Relaxed structures: C2/m Ni3Sn4(001) on Pm-3m LuMg(100)

3 cells of Ni3Sn4(001) on 5 of LuMg(100), with [130] along [012]; the film is strained by −3.2% and −3.3% in the plane and +3.4% along its normal. The learned potential PET-MAD placed the film on the substrate, for up to three pairs of terminations. DFT then relaxed up to 6 Å on each side of the interface, with the rest of the substrate held and the rest of the film rigid, and the same atoms of each slab alone.

The interface (20 Lu, 20 Mg, 27 Ni and 36 Sn atoms), relaxed in r2SCAN+rVV10:
103
Lattice="3.7097 7.4193 0 -7.4193 3.7097 0 0 0 43.2" pbc="T T F"
Mg -1.854 1.851 7.278
Mg -5.564 5.561 7.278
Mg -1.854 5.561 7.278
Mg 1.855 5.561 7.278
Mg -1.854 9.27 7.278
Lu -7.418 3.709 9.178
Lu -3.709 3.709 9.178
Lu 0.001 3.709 9.178
Lu -3.709 7.418 9.178
Lu 0.001 7.418 9.178
Mg -1.853 1.853 11.028
Mg -5.563 5.562 11.028
Mg -1.853 5.562 11.028
Mg 1.857 5.562 11.028
Mg -1.853 9.272 11.028
Lu 0 0 12.843
Lu -3.71 3.71 12.843
Lu 0 3.71 12.843
Lu -3.71 7.419 12.843
Lu 0 7.419 12.843
Mg -1.855 1.855 14.698
Mg -5.564 5.564 14.698
Mg -1.855 5.564 14.698
Mg 1.855 5.564 14.698
Mg -1.855 9.274 14.698
Lu -0.028 0.021 16.498
Lu -3.692 3.719 16.506
Lu 0.029 3.731 16.484
Lu -3.692 7.379 16.491
Lu 0.013 7.451 16.538
Mg -1.772 1.929 18.349
Mg -1.777 5.468 18.318
Mg -5.614 5.574 18.253
Mg 1.893 5.584 18.28
Mg -1.903 9.306 18.257
Lu -3.839 3.74 20.094
Lu -3.629 7.355 20.054
Lu 0.008 7.445 20.154
Lu 0.006 0.05 20.285
Lu 0.224 3.702 20.302
Sn -1.72 1.79 22.039
Ni -5.167 6.674 22.137
Sn -2.736 5.465 22.265
Sn -4.244 9.089 22.311
Ni 1.06 6.783 22.372
Ni -3.868 3.046 22.483
Sn -5.938 4.388 22.925
Sn -1.069 8.159 22.926
Sn 0.264 4.468 23.114
Ni -1.948 3.662 23.913
Ni -3.19 7.376 23.925
Ni 2.98 7.446 23.854
Sn -5.333 6.621 24.899
Sn -4.11 2.969 25.011
Sn 0.846 6.745 24.974
Sn -0.969 1.956 25.494
Sn -2.194 5.653 25.506
Sn -3.471 9.385 25.471
Ni -6.208 4.327 25.672
Ni 0.03 4.336 25.694
Ni -1.265 8.046 25.67
Ni 0.959 2.593 27.359
Ni -0.278 6.303 27.359
Ni -1.514 10.013 27.359
Sn -4.227 4.989 27.477
Sn 1.956 4.989 27.477
Sn 0.72 8.699 27.477
Sn -7.251 3.984 28.133
Sn -1.069 3.984 28.133
Sn -2.305 7.693 28.133
Ni -3.217 3.28 29.102
Ni -4.453 6.99 29.102
Ni 1.73 6.99 29.102
Sn 0.82 2.579 30.074
Sn -0.417 6.289 30.074
Sn -1.653 9.998 30.074
Sn -2.201 1.575 30.724
Sn -3.438 5.285 30.724
Sn -4.675 8.995 30.724
Ni 0.029 0.26 30.847
Ni -1.207 3.97 30.847
Ni -2.444 7.68 30.847
Ni -0.276 2.217 32.529
Ni -1.513 5.926 32.529
Ni -2.749 9.636 32.529
Sn -5.486 4.602 32.684
Sn 0.697 4.602 32.684
Sn -0.54 8.312 32.684
Sn -2.325 3.595 33.255
Sn -3.561 7.304 33.255
Sn 2.621 7.304 33.255
Ni -4.514 2.865 34.254
Ni -5.75 6.574 34.254
Ni 0.432 6.574 34.254
Sn -0.44 2.162 35.377
Sn -1.677 5.871 35.377
Sn -2.914 9.581 35.377
Ni -2.553 3.518 35.743
Ni -3.79 7.227 35.743
Ni 2.393 7.227 35.743
Sn -4.716 4.86 35.902
Sn 1.467 4.86 35.902
Sn 0.23 8.569 35.902

The strained slab of C2/m Ni3Sn4(001) alone (27 Ni and 36 Sn atoms), relaxed in r2SCAN+rVV10:
63
Lattice="3.7097 7.4193 0 -7.4193 3.7097 0 0 0 26.88" pbc="T T F"
Sn -1.685 1.75 6.68
Sn -2.921 5.459 6.68
Sn -4.158 9.169 6.68
Ni -3.841 3.092 6.815
Ni -5.077 6.801 6.815
Ni 1.105 6.801 6.815
Sn -5.936 4.454 7.227
Sn 0.247 4.454 7.227
Sn -0.989 8.164 7.228
Ni -1.887 3.743 8.296
Ni -3.124 7.453 8.296
Ni 3.059 7.453 8.296
Sn -4.074 3.014 9.302
Sn -5.311 6.723 9.302
Sn 0.872 6.723 9.302
Sn -0.928 2.002 9.866
Sn -2.165 5.712 9.866
Sn -3.402 9.421 9.866
Ni -6.14 4.386 10.018
Ni 0.043 4.386 10.017
Ni -1.194 8.095 10.017
Ni -5.199 2.635 11.697
Ni 0.984 2.635 11.697
Ni -0.253 6.345 11.697
Sn -4.202 5.031 11.815
Sn 1.981 5.031 11.815
Sn 0.745 8.741 11.815
Sn -7.226 4.025 12.471
Sn -1.043 4.025 12.471
Sn -2.28 7.735 12.471
Ni -3.192 3.322 13.44
Ni -4.428 7.031 13.44
Ni 1.755 7.031 13.44
Sn 0.845 2.621 14.412
Sn -0.392 6.33 14.412
Sn -1.628 10.04 14.412
Sn -2.176 1.617 15.062
Sn -3.413 5.327 15.062
Sn -4.649 9.036 15.062
Ni 0.054 0.302 15.185
Ni -1.182 4.012 15.185
Ni -2.419 7.721 15.185
Ni -0.251 2.258 16.867
Ni -1.488 5.968 16.867
Ni -2.724 9.678 16.867
Sn -5.461 4.643 17.022
Sn 0.722 4.643 17.022
Sn -0.515 8.353 17.022
Sn -2.3 3.636 17.593
Sn -3.536 7.346 17.593
Sn 2.647 7.346 17.593
Ni -4.489 2.906 18.592
Ni -5.725 6.616 18.592
Ni 0.457 6.616 18.592
Sn -0.415 2.203 19.716
Sn -1.652 5.913 19.716
Sn -2.888 9.623 19.716
Ni -2.528 3.559 20.081
Ni -3.765 7.269 20.081
Ni 2.418 7.269 20.081
Sn -4.691 4.901 20.24
Sn 1.492 4.901 20.24
Sn 0.255 8.611 20.24

The interface (20 Lu, 20 Mg, 27 Ni and 36 Sn atoms), relaxed in r2SCAN+rVV10:
103
Lattice="3.7097 7.4193 0 -7.4193 3.7097 0 0 0 43.2" pbc="T T F"
Lu -7.416 3.712 7.405
Lu -3.706 3.712 7.405
Lu 0.003 3.712 7.405
Lu -3.706 7.422 7.405
Lu 0.003 7.422 7.405
Mg -1.853 1.858 9.229
Mg -5.562 5.568 9.229
Mg -1.853 5.568 9.229
Mg 1.857 5.568 9.229
Mg -1.853 9.277 9.229
Lu -0.003 0.002 11.056
Lu -3.712 3.712 11.056
Lu -0.003 3.712 11.056
Lu -3.712 7.421 11.056
Lu -0.003 7.421 11.056
Mg -1.855 1.855 12.881
Mg -5.564 5.564 12.881
Mg -1.855 5.564 12.881
Mg 1.855 5.564 12.881
Mg -1.855 9.274 12.881
Lu 0 0 14.736
Lu -3.71 3.71 14.736
Lu 0 3.71 14.736
Lu -3.71 7.419 14.736
Lu 0 7.419 14.736
Mg -1.8 5.531 16.513
Mg -5.647 5.589 16.522
Mg 1.83 5.569 16.524
Mg -1.813 9.296 16.54
Mg -1.838 1.86 16.58
Lu -3.719 7.435 18.11
Lu -3.737 3.783 18.268
Lu -7.364 3.762 18.418
Lu 0.028 7.324 18.36
Lu -0.046 3.734 18.578
Mg -1.802 9.176 20.003
Mg -2.217 5.76 20.223
Mg -2.026 1.65 20.331
Mg -5.448 5.749 20.264
Mg 2.339 5.341 20.359
Sn 0.483 3.854 22.034
Sn -0.56 7.506 22.019
Ni -0.35 1.483 22.248
Sn -5.663 3.711 22.162
Ni -2.972 8.801 22.24
Ni -1.575 5.165 22.5
Sn -3.695 6.466 22.815
Sn -2.491 2.87 22.913
Sn 2.489 6.615 22.908
Ni -5.861 5.794 23.781
Ni -0.947 9.444 23.795
Ni 0.343 5.812 23.851
Sn -3.105 8.742 24.834
Sn -0.601 1.402 24.857
Sn -1.838 5.092 24.955
Sn -4.914 4.038 25.392
Sn 1.294 4.052 25.394
Sn 0.049 7.768 25.426
Ni -2.705 2.72 25.597
Ni -3.953 6.421 25.591
Ni 2.271 6.448 25.586
Ni -1.748 0.97 27.27
Ni -2.985 4.679 27.27
Ni -4.221 8.389 27.27
Sn -0.751 3.366 27.388
Sn -1.987 7.075 27.388
Sn -3.224 10.785 27.388
Sn -3.776 2.36 28.044
Sn -5.012 6.07 28.044
Sn 1.171 6.07 28.044
Ni 0.259 1.656 29.013
Ni -0.977 5.366 29.013
Ni -2.214 9.076 29.013
Sn -1.888 0.955 29.985
Sn -3.124 4.665 29.985
Sn -4.361 8.375 29.985
Sn -6.145 3.661 30.635
Sn 0.038 3.661 30.635
Sn -1.199 7.371 30.635
Ni -3.914 2.346 30.758
Ni -5.151 6.056 30.758
Ni 1.032 6.056 30.758
Ni -4.22 4.303 32.44
Ni 1.963 4.303 32.44
Ni 0.726 8.012 32.44
Sn -2.01 2.978 32.595
Sn -3.247 6.688 32.595
Sn 2.936 6.688 32.595
Sn -6.268 5.68 33.166
Sn -0.086 5.68 33.166
Sn -1.322 9.39 33.166
Ni -1.038 1.241 34.165
Ni -2.275 4.951 34.165
Ni -3.511 8.661 34.165
Sn -4.384 4.248 35.289
Sn 1.799 4.248 35.289
Sn 0.562 7.957 35.289
Ni 0.922 1.894 35.654
Ni -0.314 5.604 35.654
Ni -1.551 9.313 35.654
Sn -1.241 3.236 35.813
Sn -2.477 6.946 35.813
Sn -3.714 10.655 35.813
